Relaxed surfaces of CoPd10Zr10BiPb9 (Pmm2)

Miller indices refer to the conventional cell with roughly a = 4.6 Å, b = 22.8 Å, c = 6.5 Å. A slab's termination, or an adsorbate's site, needn't be the most stable one. Unless it was free, the lattice is the bulk crystal's, which may come from another functional.

A (010) slab (1 Bi, 1 Co, 9 Pb, 10 Pd and 10 Zr atoms, net moment 1.9 μB), relaxed in r2SCAN with the first 18 atoms held:
31
Lattice="4.5812 0 0 0 6.4582 0 0 0 35.4935" pbc="T T F"
Zr 0 1.606 12.056
Pb 0 4.851 12.065
Pd 2.291 6.453 12.051
Pb 2.291 1.615 14.324
Pd 0 3.219 14.323
Zr 2.291 4.834 14.323
Zr 0 1.603 16.591
Pb 0 4.842 16.591
Pd 2.291 6.448 16.591
Pb 2.291 1.615 18.857
Pd 0 3.219 18.858
Zr 2.291 4.834 18.858
Zr 0 1.606 21.126
Pb 0 4.851 21.116
Pd 2.291 6.453 21.13
Pb 2.291 1.622 23.395
Pd 0 3.223 23.365
Zr 2.291 4.848 23.398
Pb 0 4.634 7.228
Pd 2.291 6.432 7.634
Zr 0 1.519 7.695
Zr 2.291 4.863 9.735
Pb 2.291 1.655 9.824
Pd 0 3.223 9.786
Pb 0 4.863 25.589
Pd 2.291 0.047 25.73
Zr 0 1.645 25.691
Zr 2.291 4.778 27.847
Pd 0 3.288 27.85
Co 0 6.368 27.942
Bi 2.291 1.5 28.334

A (010) slab (1 Bi, 1 Co, 9 Pb, 10 Pd and 10 Zr atoms, net moment 1.3 μB), relaxed in r2SCAN with the first 18 atoms held:
31
Lattice="4.5812 0 0 0 6.4582 0 0 0 35.5662" pbc="T T F"
Pb 2.291 1.615 12.041
Pd 0 3.219 12.04
Zr 2.291 4.834 12.04
Zr 0 1.603 14.308
Pb 0 4.842 14.308
Pd 2.291 6.448 14.308
Pb 2.291 1.615 16.574
Pd 0 3.219 16.575
Zr 2.291 4.834 16.575
Zr 0 1.606 18.843
Pb 0 4.851 18.834
Pd 2.291 6.453 18.847
Pb 2.291 1.622 21.112
Pd 0 3.223 21.082
Zr 2.291 4.848 21.115
Pd 2.291 0.003 23.398
Zr 0 1.61 23.39
Pb 0 4.821 23.355
Pb 2.291 1.407 7.21
Pd 0 3.205 7.619
Zr 2.291 4.748 7.676
Zr 0 1.632 9.715
Pb 0 4.88 9.81
Pd 2.291 6.448 9.768
Bi 2.291 1.715 25.635
Pd 0 3.312 25.713
Zr 2.291 4.851 25.717
Co 0 6.331 25.818
Pd 2.291 0.088 27.797
Zr 0 1.561 27.901
Pb 0 4.773 28.327

A (001) slab (2 Bi, 2 Co, 18 Pb, 20 Pd and 20 Zr atoms, net moment 2.7 μB), relaxed in r2SCAN with the first 25 atoms held:
62
Lattice="4.5812 0 0 0 22.8059 0 0 0 27.8499" pbc="T T F"
Bi 2.291 0 12.336
Zr 0 2.321 12.278
Pb 2.291 4.598 12.291
Zr 0 6.868 12.275
Pb 2.291 9.136 12.284
Zr 0 11.403 12.271
Pb 2.291 13.67 12.284
Zr 0 15.938 12.275
Pb 2.291 18.208 12.291
Zr 0 20.485 12.278
Pd 0 4.629 13.892
Pd 0 9.135 13.887
Pd 0 13.671 13.887
Pd 0 18.177 13.892
Pd 0 0 13.958
Zr 2.291 0 15.521
Pb 0 2.356 15.49
Zr 2.291 4.595 15.517
Pb 0 6.877 15.519
Zr 2.291 9.135 15.503
Pb 0 11.403 15.511
Zr 2.291 13.671 15.503
Pb 0 15.929 15.519
Zr 2.291 18.211 15.517
Pb 0 20.45 15.49
Pd 0 0 7.771
Pb 0 2.545 8.846
Pb 0 20.261 8.846
Pb 0 6.902 8.885
Pb 0 11.403 8.886
Pb 0 15.903 8.885
Zr 2.291 0 9.086
Zr 2.291 4.66 9.184
Zr 2.291 9.145 9.163
Zr 2.291 13.661 9.163
Zr 2.291 18.146 9.184
Co 0 0 10.59
Pd 2.291 2.278 10.684
Pd 2.291 6.88 10.704
Pd 2.291 11.403 10.691
Pd 2.291 15.926 10.704
Pd 2.291 20.528 10.684
Co 0 0 17.108
Pd 2.291 2.279 17.106
Pd 2.291 6.85 17.104
Pd 2.291 11.403 17.091
Pd 2.291 15.956 17.104
Pd 2.291 20.527 17.106
Zr 0 2.207 18.668
Zr 0 6.874 18.678
Zr 0 11.403 18.665
Zr 0 15.932 18.678
Zr 0 20.599 18.668
Pb 2.291 4.563 18.805
Pb 2.291 9.136 18.8
Pb 2.291 13.67 18.8
Pb 2.291 18.243 18.805
Bi 2.291 0 19.099
Pd 0 4.656 20.161
Pd 0 9.137 20.192
Pd 0 13.669 20.192
Pd 0 18.15 20.161

A (100) slab (3 Bi, 3 Co, 27 Pb, 30 Pd and 30 Zr atoms, net moment 6.1 μB), relaxed in r2SCAN with the first 31 atoms held:
93
Lattice="6.4582 0 0 0 22.8059 0 0 0 26.453" pbc="T T F"
Bi 1.668 0 12.081
Zr 4.853 0 12.081
Pd 0.003 2.312 12.081
Pb 1.622 4.598 12.081
Zr 4.848 4.595 12.081
Pd 6.453 6.864 12.081
Pb 1.615 9.136 12.081
Zr 4.834 9.135 12.081
Pd 6.448 11.403 12.081
Pb 1.615 13.67 12.081
Zr 4.834 13.671 12.081
Pd 6.453 15.942 12.081
Pb 1.622 18.208 12.081
Zr 4.848 18.211 12.081
Pd 0.003 20.493 12.081
Pd 3.29 0 14.372
Co 6.439 0 14.372
Zr 1.61 2.321 14.372
Pb 4.821 2.356 14.372
Pd 3.223 4.629 14.372
Zr 1.606 6.868 14.372
Pb 4.851 6.877 14.372
Pd 3.219 9.135 14.372
Zr 1.603 11.403 14.372
Pb 4.842 11.403 14.372
Pd 3.219 13.671 14.372
Zr 1.606 15.938 14.372
Pb 4.851 15.929 14.372
Pd 3.223 18.177 14.372
Zr 1.61 20.485 14.372
Pb 4.821 20.45 14.372
Bi 1.633 0 7.197
Pb 1.775 4.53 7.217
Pb 1.83 9.112 7.241
Pb 1.83 13.694 7.241
Pb 1.775 18.275 7.217
Zr 4.829 0 7.6
Pd 0.022 6.809 7.625
Pd 0.039 11.403 7.642
Pd 0.022 15.997 7.625
Pd 6.374 2.265 7.669
Zr 4.899 4.519 7.656
Zr 4.951 9.109 7.712
Zr 4.951 13.697 7.712
Zr 4.899 18.287 7.656
Pd 6.374 20.541 7.669
Co 0.057 0 9.687
Pd 3.119 0 9.717
Zr 1.573 2.385 9.726
Zr 1.581 6.864 9.736
Zr 1.581 15.941 9.736
Zr 1.573 20.421 9.726
Pd 3.22 4.605 9.79
Pb 4.819 6.846 9.829
Pd 3.234 9.127 9.799
Zr 1.589 11.403 9.752
Pb 4.812 11.403 9.832
Pd 3.234 13.679 9.799
Pb 4.819 15.96 9.829
Pd 3.22 18.201 9.79
Pb 4.743 2.282 9.86
Pb 4.743 20.524 9.86
Bi 1.64 0 16.648
Pb 1.587 4.532 16.62
Pb 1.58 9.111 16.629
Pb 1.58 13.695 16.629
Pb 1.587 18.274 16.62
Zr 4.784 0 16.744
Pd 6.429 2.246 16.669
Zr 4.832 4.584 16.72
Pd 0.004 6.826 16.654
Zr 4.818 9.122 16.708
Pd 0.007 11.403 16.651
Zr 4.818 13.683 16.708
Pd 0.004 15.98 16.654
Zr 4.832 18.222 16.72
Pd 6.429 20.559 16.669
Zr 1.728 11.403 18.729
Pd 3.227 4.559 18.833
Zr 1.705 6.782 18.769
Pd 3.268 9.097 18.816
Pd 3.268 13.709 18.816
Zr 1.705 16.024 18.769
Pd 3.227 18.247 18.833
Zr 1.614 2.295 18.881
Zr 1.614 20.511 18.881
Pd 3.121 0 18.953
Co 6.409 0 18.951
Pb 5.055 6.819 19.232
Pb 5.068 11.403 19.209
Pb 5.055 15.987 19.232
Pb 4.953 2.3 19.28
Pb 4.953 20.506 19.28

A (011) slab (2 Bi, 2 Co, 18 Pb, 20 Pd and 20 Zr atoms, net moment 1 μB), relaxed in r2SCAN with the first 24 atoms held:
62
Lattice="4.5812 0 0 0 23.7027 0 0 0 26.8153" pbc="T T F"
Pb 2.291 4.866 11.228
Pb 0 16.648 11.247
Pd 0 9.667 11.528
Pd 2.291 21.479 11.553
Zr 0 2.672 11.837
Zr 2.291 14.471 11.847
Bi 2.291 0.454 12.525
Pb 0 12.291 12.472
Pd 0 5.332 12.76
Pd 2.291 17.097 12.785
Zr 2.291 10.107 13.083
Zr 0 21.908 13.101
Pb 0 7.938 13.714
Pb 2.291 19.72 13.734
Pd 2.291 12.729 14.018
Pd 0 0.896 14.085
Zr 2.291 5.742 14.333
Zr 0 17.532 14.337
Pb 0 3.58 14.917
Pb 2.291 15.352 14.964
Pd 2.291 8.362 15.259
Pd 0 20.127 15.283
Zr 2.291 1.322 15.589
Zr 0 13.168 15.569
Pb 0 5.796 7.586
Pb 2.291 17.646 7.609
Pd 2.291 11.156 8.019
Pd 0 22.987 7.998
Zr 2.291 3.969 8.193
Zr 0 15.789 8.172
Pb 0 1.958 8.55
Pb 2.291 13.818 8.605
Pd 2.291 6.524 9.101
Pd 0 18.319 9.129
Zr 2.291 23.288 9.348
Zr 0 11.477 9.451
Pb 0 20.972 9.846
Pb 2.291 9.18 9.894
Pd 0 14.037 10.331
Pd 2.291 2.164 10.354
Zr 0 7.072 10.559
Zr 2.291 18.852 10.599
Co 0 0.011 10.812
Pb 2.291 10.964 16.153
Pb 0 22.729 16.17
Pd 2.291 3.971 16.48
Pd 0 15.809 16.455
Zr 0 8.796 16.846
Zr 2.291 20.568 16.838
Co 0 2.038 16.955
Pb 2.291 6.606 17.51
Pb 0 18.415 17.545
Pd 2.291 23.083 17.737
Pd 0 11.392 17.756
Zr 2.291 16.17 17.965
Zr 0 4.308 18.085
Zr 0 0.617 18.747
Pd 0 7.076 18.846
Pb 0 14.196 18.791
Zr 2.291 12.242 18.861
Pd 2.291 18.773 18.888
Bi 2.291 2.552 19.108
